Relaxed point defects in MgHgTe2 (I-42d)

Each is one defect in a periodic cell, named by the atoms that it adds and removes. Nearby atoms may have rearranged, and its site needn't be the most stable one. Unless it was free, the lattice is the bulk crystal's, which may come from another functional.

One Hg vacancy (Hg15Mg16Te32), relaxed in r2SCAN+rVV10:
63
Lattice="-12.9268 0 0 -12.9268 -12.9268 0 6.4634 6.4634 13.0292" pbc="T T T"
Hg -22.651 -9.732 0.023
Mg -12.927 -6.463 0
Hg -3.203 -3.195 0.023
Mg -6.463 0 0
Mg 0 0 0.023
Te -17.792 -11.317 1.639
Te -20.977 -8.073 1.626
Te -14.496 -8.106 1.635
Te -4.876 -4.854 1.626
Te -11.358 -4.821 1.635
Te -8.061 -1.61 1.639
Te -24.267 -11.341 1.679
Te -1.587 -1.585 1.679
Mg -12.989 -9.769 3.33
Mg -19.4 -9.704 3.256
Hg -16.135 -6.464 3.267
Hg -9.718 -6.463 3.267
Mg -12.864 -3.157 3.33
Mg -6.454 -3.223 3.256
Hg -9.803 -0.177 3.387
Hg -3.124 0.177 3.387
Te -17.758 -8.135 4.894
Te -11.322 -8.129 4.891
Te -14.532 -4.798 4.891
Te -8.096 -4.792 4.894
Te -4.822 -1.632 4.859
Te -8.105 1.632 4.859
Te -11.5 -1.513 5.097
Te -1.427 1.513 5.097
Hg -12.927 -6.463 6.538
Hg -6.463 -6.463 6.515
Mg -9.77 -3.18 6.484
Mg -3.18 -3.156 6.545
Hg -6.463 0 6.491
Mg -9.747 3.156 6.545
Mg -3.156 3.18 6.484
Te -1.513 -1.427 7.932
Te -11.414 1.427 7.932
Te -8.135 -8.096 8.135
Te -17.719 -4.831 8.135
Te -8.129 -1.605 8.138
Te -4.798 1.605 8.138
Te -14.558 -8.105 8.17
Te -11.295 -4.822 8.17
Hg -13.104 -3.124 9.642
Hg 0.177 3.124 9.642
Mg -3.157 -0.062 9.699
Mg -9.769 0.062 9.699
Mg -16.15 -6.473 9.773
Mg -9.704 -6.454 9.773
Hg -6.463 -3.209 9.762
Hg -6.464 3.209 9.762
Te -11.341 -1.587 11.35
Te -1.585 1.587 11.35
Te -14.537 -4.865 11.391
Te -8.073 -4.876 11.403
Te -4.821 -1.569 11.394
Te -8.106 1.569 11.394
Te -4.854 4.876 11.403
Te 1.61 4.865 11.391
Hg -9.732 -3.203 13.007
Mg 0 0 13.006
Hg -3.195 3.203 13.007
